Relaxed structures from a DFT study of O on Si's site at the extrinsic stacking fault on (111) in SiC (F-43m)

They can include metastable forms and reference structures, such as a clean host or a free molecule. Learned potentials proposed many of the starting structures, and made any amorphous part.

A guest at one site (C120OSi119), relaxed in r2SCAN:
240
Lattice="9.2414 -5.3355 0 0 10.671 0 0 0 25.1666" pbc="T T T"
C 4.621 -2.667 1.881
C 7.702 -2.668 1.881
C 0.001 0 1.881
C 3.081 0 1.882
C 6.161 0 1.881
C 1.541 2.668 1.882
C 4.621 2.668 1.881
C 7.702 2.668 1.88
C 0 5.335 1.881
C 3.081 5.336 1.881
C 6.161 5.336 1.88
C 1.54 8.004 1.881
Si 6.161 -3.557 2.507
Si 1.541 -0.889 2.507
Si 4.622 -0.889 2.508
Si 7.702 -0.89 2.507
Si 0.001 1.779 2.507
Si 3.081 1.779 2.508
Si 6.162 1.779 2.507
Si 1.541 4.447 2.508
Si 4.621 4.447 2.507
Si 7.702 4.446 2.506
Si 0 7.114 2.507
Si 3.08 7.115 2.507
C 6.161 -3.556 4.393
C 1.542 -0.889 4.394
C 4.622 -0.889 4.396
C 7.702 -0.891 4.394
C 0.001 1.779 4.394
C 3.082 1.779 4.396
C 6.163 1.779 4.393
C 1.542 4.447 4.396
C 4.622 4.448 4.393
C 7.702 4.447 4.392
C 0.001 7.113 4.393
C 3.08 7.115 4.394
Si 7.701 -4.445 5.017
Si 3.081 -1.778 5.021
Si 6.162 -1.779 5.022
Si 1.541 0.89 5.02
Si 4.624 0.891 5.021
Si 7.702 0.887 5.019
Si 0.001 3.557 5.021
Si 3.083 3.559 5.021
Si 6.162 3.558 5.018
Si 1.541 6.226 5.022
Si 4.62 6.226 5.019
Si 0.001 8.892 5.017
C 7.7 -4.446 6.902
C 3.082 -1.777 6.91
C 6.163 -1.78 6.911
C 1.541 0.889 6.907
C 4.626 0.892 6.908
C 7.702 0.885 6.904
C 0.003 3.557 6.909
C 3.086 3.56 6.908
C 6.163 3.558 6.904
C 1.54 6.228 6.911
C 4.618 6.228 6.904
C 0 8.891 6.902
Si 4.622 -2.668 7.537
Si 7.705 -2.67 7.535
Si 3.086 0.004 7.529
Si 6.165 -0.002 7.538
Si 1.547 2.67 7.529
Si 4.627 2.671 7.536
Si 7.702 2.663 7.527
Si 0.001 5.336 7.537
Si 3.081 5.339 7.538
Si 6.157 5.338 7.527
Si 9.237 5.333 7.522
Si 1.54 8.007 7.535
C 4.622 -2.668 9.425
C 7.71 -2.676 9.427
C 3.088 0.008 9.412
C 6.166 -0.007 9.428
C 1.551 2.67 9.412
C 4.63 2.673 9.425
C 7.702 2.658 9.405
C 0.001 5.337 9.425
C 3.078 5.343 9.428
C 6.153 5.341 9.405
C 9.228 5.328 9.409
C 1.538 8.015 9.427
Si 1.533 -0.863 10.024
Si 0.02 1.759 10.024
Si 7.682 4.435 10.038
Si 4.621 -0.89 10.053
Si 7.71 -0.902 10.057
Si 3.093 1.786 10.051
Si 6.168 1.774 10.057
Si 9.237 1.784 10.055
Si 1.54 4.447 10.053
Si 4.621 4.455 10.057
Si 3.074 7.127 10.057
Si 6.164 7.108 10.055
C 4.611 -0.895 11.948
C 1.494 -0.722 11.921
C 0.122 1.655 11.921
C 3.112 1.797 11.947
C 7.488 4.323 11.869
C 1.531 4.441 11.948
C 7.729 -0.951 11.953
C 6.162 1.744 11.953
C 9.231 1.781 11.951
C 4.591 4.464 11.953
C 6.158 7.104 11.951
C 3.041 7.169 11.953
O 0.33 0.19 12.375
Si 7.736 -2.762 12.586
Si 4.613 -2.664 12.58
Si 3.098 0.038 12.584
Si 6.169 -0.036 12.578
Si 7.692 2.647 12.589
Si 1.582 2.664 12.584
Si 4.637 2.677 12.577
Si 0 5.327 12.58
Si 6.138 5.338 12.589
Si 3.053 5.36 12.578
Si 1.476 8.081 12.586
C 7.708 -2.686 14.466
C 3.08 0.006 14.466
C 6.162 -0.011 14.463
C 9.239 -0.005 14.465
C 1.546 2.664 14.466
C 4.625 2.67 14.465
C 7.696 2.66 14.473
C 3.072 5.342 14.463
C 6.152 5.335 14.473
C 1.528 8.018 14.466
C 4.616 8.003 14.465
C 9.234 5.331 14.738
Si 3.076 -1.772 15.099
Si 6.162 -1.787 15.095
Si 1.55 0.894 15.12
Si 4.624 0.889 15.098
Si 7.698 0.882 15.101
Si 0.003 3.549 15.099
Si 9.23 3.54 15.124
Si 3.082 3.56 15.098
Si 6.161 3.557 15.105
Si 1.534 6.23 15.095
Si 4.613 6.225 15.101
Si 7.681 6.223 15.124
C 3.077 -1.777 16.993
C 6.16 -1.781 16.989
C 1.553 0.896 17.017
C 4.623 0.889 16.991
C 7.699 0.884 16.994
C 9.237 3.54 17.02
C 0 3.553 16.993
C 3.081 3.559 16.991
C 6.161 3.557 16.998
C 1.538 6.225 16.989
C 4.615 6.225 16.994
C 7.685 6.229 17.02
Si 7.698 -2.667 17.627
Si 3.084 0.001 17.626
Si 6.16 -0.003 17.618
Si 9.24 -0.002 17.618
Si 1.543 2.67 17.626
Si 4.62 2.667 17.619
Si 7.697 2.661 17.629
Si 3.077 5.336 17.618
Si 6.153 5.335 17.629
Si 9.24 5.334 17.617
Si 1.54 7.999 17.627
Si 4.618 8.003 17.618
C 4.62 -2.668 19.505
C 7.7 -2.666 19.511
C 3.083 -0.002 19.511
C 6.16 -0.002 19.506
C 1.54 2.67 19.511
C 4.618 2.666 19.506
C 7.697 2.665 19.513
C -0.001 5.335 19.505
C 3.079 5.335 19.506
C 6.156 5.333 19.513
C 1.542 8.001 19.511
C -0.001 10.67 19.508
Si 1.539 -0.89 20.135
Si 4.621 -0.891 20.136
Si 7.701 -0.888 20.135
Si -0.001 1.778 20.135
Si 3.079 1.778 20.135
Si 6.158 1.776 20.136
Si 1.539 4.447 20.136
Si 4.617 4.444 20.136
Si 7.7 4.446 20.135
Si -0.001 7.113 20.135
Si 3.081 7.113 20.135
Si 6.16 7.113 20.135
C 6.16 -3.557 22.022
C 1.54 -0.89 22.022
C 4.621 -0.89 22.022
C 7.701 -0.889 22.022
C 0 1.778 22.022
C 3.08 1.778 22.022
C 6.159 1.777 22.022
C 1.54 4.447 22.022
C 4.619 4.445 22.022
C 7.7 4.446 22.022
C 0 7.113 22.022
C 3.081 7.113 22.022
Si 7.701 -4.447 22.648
Si 3.08 -1.779 22.648
Si 6.161 -1.779 22.648
Si 1.54 0.889 22.648
Si 4.62 0.888 22.649
Si 7.701 0.889 22.648
Si 0 3.557 22.648
Si 3.079 3.556 22.649
Si 6.16 3.556 22.648
Si 1.54 6.225 22.648
Si 4.62 6.224 22.648
Si 0 8.892 22.648
C 7.701 -4.447 24.534
C 3.08 -1.779 24.535
C 6.161 -1.779 24.535
C 1.54 0.889 24.535
C 4.62 0.889 24.535
C 7.701 0.889 24.535
C 0 3.557 24.535
C 3.08 3.557 24.535
C 6.161 3.557 24.535
C 1.54 6.225 24.535
C 4.621 6.225 24.535
C 0 8.892 24.534
Si 4.621 -2.668 25.161
Si 7.701 -2.668 25.161
Si 0 0 25.161
Si 3.081 0 25.161
Si 6.161 0 25.161
Si 1.54 2.668 25.161
Si 4.621 2.668 25.161
Si 7.701 2.668 25.16
Si 0 5.335 25.161
Si 3.08 5.335 25.161
Si 6.161 5.335 25.16
Si 1.54 8.003 25.161

A guest at one site (C120OSi119), relaxed in r2SCAN:
240
Lattice="9.2414 -5.3355 0 0 10.671 0 0 0 25.1666" pbc="T T T"
C 9.238 -5.333 1.88
C 4.617 -2.665 1.88
C 7.699 -2.666 1.878
C 3.076 0.003 1.88
C 6.157 0.001 1.879
C 9.238 0.003 1.88
C 1.537 2.671 1.88
C 4.617 2.67 1.88
C 7.697 2.669 1.88
C 3.078 5.339 1.879
C 6.158 5.337 1.878
C 1.536 8.006 1.88
Si 6.157 -3.555 2.507
Si 9.238 -3.554 2.508
Si 1.536 -0.886 2.509
Si 4.615 -0.886 2.509
Si 7.697 -0.887 2.506
Si 3.076 1.781 2.509
Si 6.155 1.78 2.509
Si 9.237 1.782 2.509
Si 4.617 4.449 2.506
Si 7.697 4.448 2.508
Si 1.536 4.451 2.509
Si 3.075 7.118 2.509
C 6.152 -3.552 4.394
C 9.233 -3.551 4.396
C 1.53 -0.883 4.398
C 4.608 -0.883 4.397
C 7.691 -0.885 4.392
C 3.069 1.785 4.398
C 6.148 1.782 4.398
C 9.231 1.786 4.398
C 1.531 4.456 4.398
C 4.612 4.453 4.392
C 7.692 4.451 4.396
C 3.069 7.122 4.397
Si 7.692 -4.441 5.023
Si 3.068 -1.771 5.029
Si 6.149 -1.772 5.02
Si 9.232 -1.771 5.022
Si 1.529 0.895 5.028
Si 4.605 0.894 5.03
Si 7.689 0.893 5.022
Si 3.071 3.566 5.022
Si 6.15 3.562 5.022
Si 9.231 3.565 5.028
Si 1.529 6.236 5.03
Si 4.609 6.233 5.02
C 7.687 -4.438 6.911
C 3.062 -1.767 6.921
C 6.142 -1.768 6.904
C 9.228 -1.768 6.908
C 1.522 0.897 6.919
C 4.596 0.895 6.922
C 7.684 0.893 6.907
C 3.068 3.571 6.907
C 6.145 3.564 6.908
C 9.226 3.569 6.919
C 1.523 6.243 6.922
C 4.603 6.237 6.904
Si 9.223 -5.325 7.55
Si 4.604 -2.658 7.538
Si 7.681 -2.655 7.529
Si 6.141 0.008 7.539
Si 9.225 0.01 7.54
Si 1.53 2.681 7.534
Si 4.604 2.678 7.54
Si 7.685 2.67 7.534
Si 3.064 5.349 7.538
Si 6.14 5.347 7.529
Si 3.053 0.006 7.561
Si 1.522 8.024 7.561
C 4.599 -2.655 9.426
C 7.673 -2.65 9.405
C 6.135 0.009 9.424
C 9.223 0.01 9.428
C 1.533 2.683 9.411
C 4.603 2.679 9.428
C 7.685 2.667 9.411
C 3.06 5.354 9.424
C 6.131 5.352 9.405
C 9.205 -5.314 9.457
C 3.039 0.004 9.465
C 1.516 8.037 9.465
Si 6.143 -3.547 10.046
Si 9.218 -3.522 10.04
Si 7.66 4.449 10.04
Si 1.474 -0.85 10.139
Si 4.596 -0.88 10.064
Si 7.678 -0.878 10.053
Si 3.063 1.791 10.065
Si 6.144 1.787 10.057
Si 9.222 1.788 10.065
Si 1.525 4.457 10.057
Si 4.6 4.461 10.053
Si 3.061 7.131 10.064
C 6.147 -3.549 11.941
C 9.234 -3.3 11.86
C 7.676 -0.867 11.946
C 7.475 4.324 11.86
C 4.589 4.458 11.946
C 4.601 -0.889 11.956
C 3.075 1.787 11.959
C 6.14 1.767 11.951
C 9.232 1.78 11.959
C 1.54 4.472 11.951
C 3.071 7.131 11.956
C 1.503 -0.867 12.127
Si 4.613 -2.663 12.576
Si 7.678 -2.65 12.566
Si 3.095 0.023 12.614
Si 6.144 0.003 12.577
Si 9.232 -0.002 12.573
Si 7.689 2.65 12.578
Si 1.55 2.688 12.578
Si 4.618 2.678 12.573
Si 3.07 5.35 12.577
Si 6.134 5.347 12.566
Si 1.528 7.979 12.614
O 0.313 -0.181 12.846
C 7.721 -2.681 14.445
C 0.136 -0.078 14.381
C 6.183 5.325 14.445
C 4.637 -2.677 14.462
C 3.127 -0.003 14.485
C 6.181 -0.013 14.465
C 1.562 2.661 14.461
C 4.641 2.661 14.462
C 7.719 2.653 14.462
C 0.016 5.322 14.462
C 3.102 5.325 14.465
C 1.567 7.965 14.485
Si 7.756 -4.477 15.004
Si 3.103 -1.791 15.103
Si 6.18 -1.795 15.092
Si 1.599 0.887 15.094
Si 4.656 0.885 15.106
Si 7.72 0.874 15.094
Si 0.019 3.543 15.087
Si 3.104 3.549 15.094
Si 6.183 3.548 15.087
Si 1.562 6.197 15.106
Si 4.645 6.217 15.092
Si 0.032 8.843 15.094
C 7.748 -4.473 16.929
C 3.101 -1.79 16.992
C 6.183 -1.794 16.984
C 1.563 0.878 16.983
C 4.646 0.88 16.994
C 7.721 0.877 16.987
C 0.021 3.546 16.98
C 3.101 3.546 16.987
C 6.181 3.545 16.98
C 1.561 6.208 16.994
C 4.645 6.214 16.984
C 0.021 8.879 16.983
Si 4.643 -2.68 17.613
Si 7.727 -2.689 17.59
Si 0.026 -0.015 17.603
Si 3.104 -0.011 17.614
Si 6.183 -0.014 17.614
Si 1.56 2.659 17.61
Si 4.642 2.659 17.614
Si 7.719 2.656 17.61
Si 0.019 5.322 17.614
Si 3.104 5.323 17.614
Si 6.193 5.324 17.59
Si 1.561 7.989 17.614
C 4.637 -2.677 19.499
C 7.718 -2.684 19.484
C 0.017 -0.009 19.492
C 3.096 -0.008 19.5
C 6.178 -0.011 19.5
C 1.556 2.659 19.497
C 4.638 2.661 19.499
C 7.717 2.658 19.497
C 0.015 5.325 19.499
C 3.099 5.327 19.5
C 6.184 5.329 19.484
C 1.555 7.994 19.5
Si 6.178 -3.566 20.121
Si 1.555 -0.897 20.126
Si 4.636 -0.898 20.128
Si 7.716 -0.903 20.122
Si 0.015 1.769 20.122
Si 3.096 1.772 20.127
Si 6.177 1.769 20.127
Si 1.556 4.438 20.127
Si 4.64 4.44 20.122
Si 7.718 4.438 20.122
Si 0.014 7.104 20.127
Si 3.096 7.106 20.128
C 6.172 -3.563 22.01
C 1.549 -0.894 22.014
C 4.63 -0.895 22.015
C 7.711 -0.898 22.011
C 0.01 1.773 22.011
C 3.091 1.774 22.014
C 6.171 1.772 22.014
C 1.551 4.441 22.014
C 4.633 4.442 22.011
C 7.711 4.441 22.011
C 0.009 7.108 22.014
C 3.09 7.109 22.015
Si 7.71 -4.451 22.64
Si 3.089 -1.783 22.643
Si 6.17 -1.784 22.641
Si 1.549 0.885 22.642
Si 4.629 0.884 22.643
Si 7.71 0.883 22.641
Si 0.009 3.551 22.641
Si 3.091 3.553 22.641
Si 6.171 3.552 22.641
Si 1.549 6.22 22.643
Si 4.631 6.221 22.641
Si 0.008 8.888 22.642
C 7.705 -4.448 24.528
C 3.083 -1.78 24.53
C 6.164 -1.781 24.529
C 1.543 0.888 24.53
C 4.624 0.888 24.53
C 7.704 0.886 24.529
C 0.004 3.555 24.529
C 3.085 3.556 24.529
C 6.165 3.555 24.529
C 1.544 6.223 24.53
C 4.625 6.223 24.529
C 0.003 8.891 24.53
Si 4.623 -2.669 25.158
Si 7.704 -2.669 25.157
Si 0.002 -0.001 25.158
Si 3.082 -0.001 25.159
Si 6.163 -0.002 25.158
Si 1.543 2.668 25.158
Si 4.623 2.667 25.158
Si 7.703 2.666 25.158
Si 0.002 5.334 25.158
Si 3.083 5.335 25.158
Si 6.164 5.334 25.157
Si 1.542 8.003 25.159

A guest at one site (C120OSi119), relaxed in r2SCAN:
240
Lattice="9.2414 -5.3355 0 0 10.671 0 0 0 25.1666" pbc="T T T"
C 7.701 -2.669 1.876
C 3.081 -0.001 1.877
C 6.161 -0.001 1.878
C 1.541 2.666 1.877
C 4.622 2.667 1.877
C 7.702 2.666 1.878
C 0 5.334 1.877
C 3.081 5.334 1.878
C 6.162 5.334 1.877
C 1.541 8.001 1.878
C 4.621 8.002 1.877
C 0 10.669 1.877
Si 4.62 -0.89 2.503
Si 7.701 -0.891 2.503
Si 0 1.777 2.502
Si 3.081 1.777 2.503
Si 6.161 1.777 2.505
Si 1.541 4.444 2.503
Si 4.622 4.445 2.503
Si 7.702 4.444 2.503
Si 0 7.112 2.504
Si 3.081 7.112 2.505
Si 6.161 7.113 2.503
Si 1.541 9.78 2.503
C 4.62 -0.89 4.39
C 7.701 -0.892 4.389
C 0 1.776 4.388
C 3.082 1.777 4.389
C 6.161 1.776 4.392
C 1.541 4.444 4.389
C 4.623 4.445 4.39
C 7.701 4.444 4.39
C 0 7.111 4.392
C 3.081 7.111 4.392
C 6.161 7.113 4.389
C 1.541 9.779 4.39
Si 6.159 -1.779 5.015
Si 1.541 0.888 5.013
Si 4.62 0.887 5.018
Si 7.701 0.885 5.017
Si 0 3.555 5.014
Si 3.083 3.556 5.015
Si 6.162 3.555 5.018
Si 1.541 6.22 5.017
Si 4.622 6.223 5.018
Si 7.701 6.223 5.013
Si 0 8.89 5.016
Si 3.081 8.89 5.018
C 7.7 -4.447 6.898
C 6.157 -1.778 6.9
C 1.542 0.889 6.898
C 4.619 0.887 6.908
C 7.701 0.882 6.904
C 0 3.553 6.9
C 3.085 3.557 6.9
C 6.162 3.554 6.906
C 1.541 6.218 6.904
C 4.624 6.222 6.908
C 0 8.891 6.903
C 3.08 8.889 6.906
Si 7.697 -2.667 7.523
Si 0 0.005 7.518
Si 3.077 -0.003 7.531
Si 6.158 -0.003 7.534
Si 1.545 2.669 7.523
Si 4.621 2.666 7.533
Si 7.703 2.66 7.526
Si 0 5.328 7.532
Si 3.084 5.332 7.534
Si 6.165 5.333 7.531
Si 1.54 7.995 7.526
Si 4.622 8.001 7.533
C 7.693 -2.665 9.401
C 0 0.015 9.406
C 3.069 -0.005 9.423
C 6.153 -0.003 9.424
C 1.55 2.671 9.401
C 4.62 2.665 9.422
C 7.705 2.656 9.408
C 0 5.324 9.421
C 3.089 5.333 9.424
C 6.173 5.331 9.423
C 1.537 7.992 9.408
C 4.622 8.001 9.422
Si 0 1.8 10.035
Si 6.161 1.778 10.049
Si 7.728 4.438 10.02
Si 0 7.099 10.047
Si 3.082 7.113 10.049
Si 1.514 9.774 10.02
Si 6.168 -3.557 10.051
Si 4.606 -0.891 10.054
Si 7.694 -0.894 10.053
Si 3.074 1.778 10.051
Si 1.548 4.441 10.053
Si 4.636 4.444 10.054
C 6.169 -3.551 11.947
C 4.554 -0.884 11.949
C 7.671 -0.874 11.949
C 3.073 1.785 11.947
C 6.162 1.788 11.944
C 0 2.024 11.865
C 7.87 4.401 11.917
C 1.571 4.462 11.949
C 4.688 4.452 11.949
C 0 7.076 11.943
C 3.081 7.124 11.944
C 1.373 9.737 11.917
O 0 10.29 12.371
Si 4.614 -2.664 12.576
Si 7.688 -2.65 12.585
Si 2.981 0.016 12.582
Si 6.126 0.01 12.574
Si 7.726 2.632 12.581
Si 1.554 2.685 12.585
Si 4.628 2.671 12.576
Si 0 5.316 12.574
Si 3.116 5.346 12.574
Si 6.261 5.351 12.582
Si 1.517 7.968 12.581
C 4.619 -2.664 14.461
C 7.697 -2.661 14.469
C 3.062 0.002 14.462
C 6.151 0.003 14.459
C 1.545 2.675 14.469
C 4.624 2.671 14.461
C 7.707 2.664 14.462
C 0.001 5.33 14.462
C 3.091 5.339 14.459
C 6.18 5.338 14.462
C 1.535 7.999 14.462
C 0.001 0.008 14.734
Si 7.693 -4.429 15.12
Si 6.157 -1.773 15.098
Si 1.549 0.907 15.12
Si 4.614 0.891 15.091
Si 7.7 0.885 15.094
Si 0.001 3.556 15.101
Si 3.085 3.562 15.098
Si 6.169 3.557 15.095
Si 1.542 6.22 15.094
Si 4.629 6.227 15.091
Si 0.001 8.881 15.116
Si 3.073 8.893 15.095
C 7.689 -4.435 17.016
C 3.078 -1.777 16.989
C 6.159 -1.775 16.99
C 1.553 0.9 17.016
C 4.62 0.89 16.986
C 7.7 0.887 16.988
C 0.001 3.556 16.994
C 3.084 3.561 16.99
C 6.165 3.558 16.989
C 1.542 6.222 16.988
C 4.623 6.226 16.986
C 0.001 8.877 17.013
Si 4.62 -2.667 17.614
Si 7.698 -2.662 17.625
Si 0.001 0.001 17.613
Si 3.084 0.001 17.623
Si 6.159 0.001 17.614
Si 1.544 2.674 17.625
Si 4.622 2.669 17.614
Si 7.701 2.663 17.623
Si 0.001 5.335 17.615
Si 3.083 5.337 17.614
Si 6.158 5.337 17.623
Si 1.542 7.999 17.623
C 4.622 -2.668 19.502
C 7.701 -2.664 19.509
C 0.001 0 19.504
C 3.083 -0.002 19.507
C 6.161 0.001 19.502
C 1.541 2.672 19.509
C 4.621 2.667 19.502
C 7.699 2.666 19.507
C 0.001 5.337 19.503
C 3.082 5.336 19.502
C 6.159 5.334 19.507
C 1.544 8.001 19.507
Si 6.161 -3.557 20.131
Si 1.54 -0.889 20.131
Si 4.622 -0.89 20.132
Si 7.702 -0.887 20.132
Si 0.001 1.779 20.131
Si 3.081 1.779 20.131
Si 6.16 1.778 20.132
Si 1.541 4.449 20.132
Si 4.62 4.445 20.132
Si 7.702 4.446 20.131
Si 0.001 7.114 20.132
Si 3.083 7.114 20.132
C 6.161 -3.557 22.018
C 1.541 -0.89 22.018
C 4.622 -0.89 22.018
C 7.702 -0.888 22.019
C 0.001 1.779 22.018
C 3.081 1.778 22.018
C 6.16 1.778 22.018
C 1.541 4.448 22.019
C 4.62 4.445 22.018
C 7.701 4.446 22.018
C 0.001 7.114 22.018
C 3.082 7.113 22.018
Si 7.702 -4.447 22.644
Si 3.081 -1.779 22.644
Si 6.162 -1.779 22.645
Si 1.541 0.889 22.644
Si 4.621 0.888 22.645
Si 7.701 0.89 22.645
Si 0.001 3.557 22.644
Si 3.081 3.557 22.645
Si 6.161 3.556 22.644
Si 1.541 6.225 22.645
Si 4.622 6.224 22.645
Si 0.001 8.892 22.644
C 7.702 -4.447 24.531
C 3.081 -1.779 24.531
C 6.161 -1.779 24.531
C 1.541 0.888 24.531
C 4.621 0.888 24.531
C 7.701 0.889 24.531
C 0.001 3.556 24.531
C 3.081 3.556 24.531
C 6.161 3.556 24.531
C 1.541 6.224 24.531
C 4.621 6.224 24.531
C 0 8.891 24.531
Si 4.621 -2.669 25.157
Si 7.702 -2.669 25.157
Si 0.001 -0.001 25.157
Si 3.081 -0.001 25.157
Si 6.161 -0.001 25.157
Si 1.541 2.667 25.157
Si 4.621 2.667 25.157
Si 7.702 2.667 25.158
Si 0.001 5.335 25.157
Si 3.081 5.335 25.157
Si 6.162 5.335 25.157
Si 1.541 8.002 25.158

A guest at one site (C120OSi119), relaxed in r2SCAN:
240
Lattice="9.2414 -5.3355 0 0 10.671 0 0 0 25.1666" pbc="T T T"
C 7.7 -2.667 1.879
C 3.079 -0.001 1.879
C 6.159 0 1.879
C 1.539 2.667 1.879
C 4.619 2.666 1.88
C 7.701 2.667 1.881
C -0.001 5.335 1.88
C 3.08 5.334 1.879
C 6.16 5.335 1.881
C 1.54 8.002 1.879
C 4.62 8.003 1.88
C -0.001 10.67 1.88
Si 6.161 -3.557 2.508
Si 1.54 -0.89 2.508
Si 4.621 -0.889 2.508
Si 7.701 -0.888 2.508
Si 0 1.779 2.508
Si 3.08 1.778 2.508
Si 6.161 1.779 2.508
Si 1.54 4.446 2.508
Si 4.621 4.446 2.508
Si 7.702 4.446 2.509
Si 0.001 7.114 2.508
Si 3.081 7.113 2.508
C 6.168 -3.553 4.397
C 1.546 -0.886 4.397
C 4.627 -0.886 4.396
C 7.707 -0.884 4.397
C 0.006 1.782 4.397
C 3.086 1.781 4.396
C 6.167 1.782 4.396
C 1.546 4.45 4.396
C 4.627 4.449 4.396
C 7.708 4.45 4.398
C 0.007 7.118 4.397
C 3.088 7.117 4.397
Si 7.709 -4.442 5.026
Si 3.088 -1.775 5.025
Si 6.169 -1.774 5.025
Si 1.547 0.893 5.025
Si 4.628 0.893 5.025
Si 7.709 0.896 5.025
Si 0.007 3.561 5.025
Si 3.087 3.561 5.025
Si 6.169 3.561 5.026
Si 1.548 6.229 5.025
Si 4.63 6.228 5.025
Si 0.007 8.897 5.026
C 7.715 -4.439 6.916
C 3.094 -1.772 6.913
C 6.176 -1.771 6.913
C 1.553 0.896 6.914
C 4.633 0.896 6.913
C 7.715 0.901 6.913
C 0.013 3.565 6.913
C 3.093 3.564 6.913
C 6.175 3.565 6.915
C 1.554 6.233 6.913
C 4.638 6.23 6.913
C 0.013 8.901 6.916
Si 4.636 -2.662 7.538
Si 7.717 -2.66 7.543
Si 0.015 0.008 7.545
Si 3.094 0.007 7.541
Si 6.177 0.01 7.538
Si 1.553 2.676 7.541
Si 4.635 2.676 7.541
Si 7.716 2.68 7.547
Si 0.013 5.346 7.538
Si 3.097 5.344 7.538
Si 6.179 5.342 7.547
Si 1.555 8.013 7.543
C 4.642 -2.66 9.423
C 7.723 -2.659 9.432
C 0.023 0.013 9.434
C 3.1 0.009 9.428
C 6.184 0.014 9.423
C 1.558 2.68 9.428
C 4.641 2.679 9.427
C 7.722 2.687 9.439
C 0.017 5.35 9.423
C 3.104 5.349 9.423
C 6.188 5.343 9.439
C 1.559 8.017 9.432
Si 4.647 -0.881 10.049
Si 1.561 4.465 10.049
Si 6.182 -3.547 10.063
Si 1.559 -0.875 10.069
Si 7.723 -0.879 10.06
Si 0.022 1.787 10.069
Si 3.102 1.791 10.057
Si 6.182 1.792 10.063
Si 4.643 4.458 10.063
Si 7.735 4.466 10.088
Si 0.019 7.127 10.063
Si 3.1 7.127 10.06
C 4.66 -0.884 11.931
C 3.105 1.792 11.947
C 1.565 4.477 11.931
C 6.185 -3.548 11.955
C 1.568 -0.872 11.969
C 7.727 -0.88 11.953
C 0.029 1.794 11.969
C 6.187 1.795 11.955
C 4.648 4.46 11.955
C 7.755 4.477 12.008
C 0.02 7.13 11.955
C 3.102 7.131 11.953
Si 4.645 -2.657 12.576
Si 7.721 -2.658 12.585
Si 3.117 0.011 12.558
Si 6.187 0.011 12.576
Si 1.568 2.693 12.558
Si 4.642 2.68 12.577
Si 7.727 2.684 12.591
Si 6.188 5.35 12.591
Si 0.022 5.351 12.576
Si 3.103 5.352 12.576
Si 1.559 8.016 12.585
Si 0.075 0.043 12.657
C 3.305 -0.115 14.377
C 1.553 2.92 14.377
C 4.647 -2.679 14.461
C 7.708 -2.663 14.471
C 6.194 0.01 14.462
C 4.639 2.678 14.462
C 7.713 2.682 14.475
C 6.179 5.339 14.475
C 0.004 5.364 14.461
C 3.106 5.359 14.462
C 1.548 8.007 14.471
C 0.033 0.019 14.633
Si 7.688 -4.426 15.139
Si 6.167 -1.769 15.095
Si 9.233 -1.756 15.089
Si 4.646 0.904 15.092
Si 7.713 0.902 15.098
Si 3.107 3.571 15.092
Si 6.172 3.563 15.103
Si 1.551 6.225 15.095
Si 4.638 6.228 15.098
Si 0.012 8.871 15.139
Si 3.096 8.874 15.089
O 1.218 0.703 15.358
C 1.411 0.814 16.9
C 6.142 -1.785 16.989
C 9.211 -1.779 16.975
C 4.596 0.883 16.978
C 7.68 0.878 16.991
C 3.063 3.538 16.978
C 6.145 3.548 16.996
C 9.218 3.522 17.018
C 1.525 6.211 16.989
C 4.601 6.212 16.991
C 7.66 6.221 17.018
C 3.065 8.866 16.975
Si 3.04 -0.025 17.544
Si 1.498 2.645 17.544
Si 7.678 -2.67 17.622
Si 6.137 -0.009 17.611
Si 9.222 -0.008 17.611
Si 7.676 2.645 17.627
Si 4.6 2.656 17.612
Si 3.061 5.319 17.611
Si 6.129 5.324 17.627
Si 9.167 5.292 17.643
Si 1.527 7.984 17.622
Si 4.605 7.99 17.611
C 7.681 -2.674 19.505
C 3.041 -0.006 19.457
C 6.138 -0.009 19.498
C 9.222 -0.012 19.498
C 1.516 2.636 19.457
C 4.601 2.656 19.499
C 7.679 2.653 19.511
C 3.061 5.319 19.498
C 6.138 5.324 19.511
C 9.213 5.319 19.514
C 1.525 7.988 19.505
C 4.6 7.992 19.498
Si 9.22 -3.569 20.122
Si 4.592 -0.896 20.109
Si 7.68 -0.896 20.129
Si 3.056 1.764 20.106
Si 6.139 1.767 20.132
Si 9.224 1.765 20.131
Si 1.52 4.424 20.109
Si 4.599 4.432 20.132
Si 7.674 4.43 20.141
Si 3.064 7.099 20.129
Si 6.141 7.105 20.131
Si 1.52 9.769 20.122
C 9.227 -3.565 22.011
C 4.599 -0.895 22.003
C 7.685 -0.895 22.015
C 3.063 1.768 22.001
C 6.145 1.77 22.018
C 9.228 1.769 22.017
C 1.525 4.43 22.003
C 4.605 4.436 22.018
C 7.685 4.437 22.023
C 3.068 7.103 22.015
C 6.146 7.107 22.017
C 1.527 9.773 22.011
Si 6.144 -1.783 22.638
Si 9.227 -1.787 22.64
Si 1.527 0.881 22.639
Si 4.603 0.882 22.638
Si 7.687 0.882 22.645
Si 3.065 3.545 22.638
Si 6.146 3.548 22.648
Si 9.229 3.548 22.644
Si 1.528 6.212 22.638
Si 4.608 6.216 22.645
Si 7.688 6.218 22.644
Si 3.066 8.884 22.64
C 6.151 -1.781 24.528
C 9.233 -1.783 24.529
C 1.532 0.884 24.528
C 4.61 0.884 24.527
C 7.693 0.885 24.532
C 3.071 3.55 24.527
C 6.152 3.552 24.534
C 9.234 3.552 24.531
C 1.533 6.217 24.528
C 4.613 6.219 24.532
C 7.694 6.221 24.531
C 3.073 8.887 24.529
Si 7.693 -2.67 25.157
Si 3.073 -0.005 25.157
Si 6.153 -0.003 25.158
Si 9.234 -0.005 25.158
Si 1.533 2.663 25.157
Si 4.612 2.663 25.158
Si 7.695 2.664 25.16
Si 3.074 5.329 25.158
Si 6.154 5.331 25.16
Si 9.235 5.332 25.158
Si 1.534 7.997 25.157
Si 4.614 7.999 25.158
